Relaxed surfaces of CoIr5 (Cmmm)

Miller indices refer to the conventional cell with roughly a = 3.8 Å, b = 11.5 Å, c = 3.8 Å. A slab's termination, or an adsorbate's site, needn't be the most stable one. Unless it was free, the lattice is the bulk crystal's, which may come from another functional.

A (101) slab (16 Co and 80 Ir atoms), relaxed in r2SCAN with the first 36 atoms held:
96
Lattice="10.7629 0 0 0 11.4076 0 0 0 25.0829" pbc="T T F"
Ir 1.371 1.915 11.196
Ir 4.062 1.87 11.196
Ir 6.753 1.915 11.196
Ir 9.443 1.87 11.196
Co 1.371 5.704 11.196
Ir 4.062 5.704 11.196
Co 6.753 5.704 11.196
Ir 9.443 5.704 11.196
Ir 1.371 9.493 11.196
Ir 4.062 9.538 11.196
Ir 6.753 9.493 11.196
Ir 9.443 9.538 11.196
Ir 0.031 0 12.541
Co 2.722 0 12.541
Ir 5.412 0 12.541
Co 8.103 0 12.541
Ir 0.031 3.834 12.541
Ir 2.722 3.789 12.541
Ir 5.412 3.834 12.541
Ir 8.103 3.789 12.541
Ir 0.031 7.573 12.541
Ir 2.722 7.618 12.541
Ir 5.412 7.573 12.541
Ir 8.103 7.618 12.541
Ir 1.381 1.87 13.887
Ir 4.072 1.915 13.887
Ir 6.763 1.87 13.887
Ir 9.454 1.915 13.887
Ir 1.381 5.704 13.887
Co 4.072 5.704 13.887
Ir 6.763 5.704 13.887
Co 9.454 5.704 13.887
Ir 1.381 9.538 13.887
Ir 4.072 9.493 13.887
Ir 6.763 9.538 13.887
Ir 9.454 9.493 13.887
Ir 0.001 0.004 7.342
Ir 5.383 0.004 7.342
Ir 2.734 3.865 7.322
Ir 5.374 3.906 7.29
Ir 8.115 3.865 7.322
Ir 10.756 3.906 7.29
Co 2.727 0.003 7.357
Co 8.109 0.003 7.357
Ir 1.369 1.899 8.377
Ir 4.059 1.913 8.434
Ir 6.75 1.899 8.377
Ir 9.44 1.913 8.434
Ir 1.358 9.59 8.527
Ir 4.071 9.558 8.549
Ir 6.74 9.59 8.527
Ir 9.453 9.558 8.549
Ir 1.354 5.697 8.603
Co 4.062 5.681 8.592
Ir 6.736 5.697 8.603
Co 9.444 5.681 8.592
Ir 2.718 7.61 9.726
Ir 8.099 7.61 9.726
Ir 0.027 7.617 9.77
Ir 5.408 7.617 9.77
Co 0.04 0.004 9.894
Ir 2.702 0.022 9.877
Co 5.421 0.004 9.894
Ir 8.083 0.022 9.877
Ir 0.027 3.798 9.886
Ir 2.724 3.83 9.886
Ir 5.409 3.798 9.886
Ir 8.105 3.83 9.886
Ir 0.032 7.597 15.194
Ir 2.727 7.564 15.198
Ir 5.413 7.597 15.194
Ir 8.108 7.564 15.198
Ir 0.035 3.806 15.322
Ir 5.417 3.806 15.322
Co 0.038 11.371 15.297
Ir 2.735 11.385 15.267
Co 5.42 11.371 15.297
Ir 8.116 11.385 15.267
Ir 2.726 3.819 15.382
Ir 8.107 3.819 15.382
Ir 4.101 1.819 16.485
Ir 9.482 1.819 16.485
Ir 1.355 1.867 16.453
Ir 6.736 1.867 16.453
Co 1.374 5.733 16.502
Ir 4.096 5.712 16.493
Co 6.756 5.733 16.502
Ir 9.478 5.712 16.493
Ir 1.378 9.456 16.54
Ir 6.759 9.456 16.54
Ir 4.091 9.494 16.568
Ir 9.472 9.494 16.568
Ir 0.059 7.552 17.782
Ir 2.721 7.583 17.761
Ir 5.44 7.552 17.782
Ir 8.102 7.583 17.761
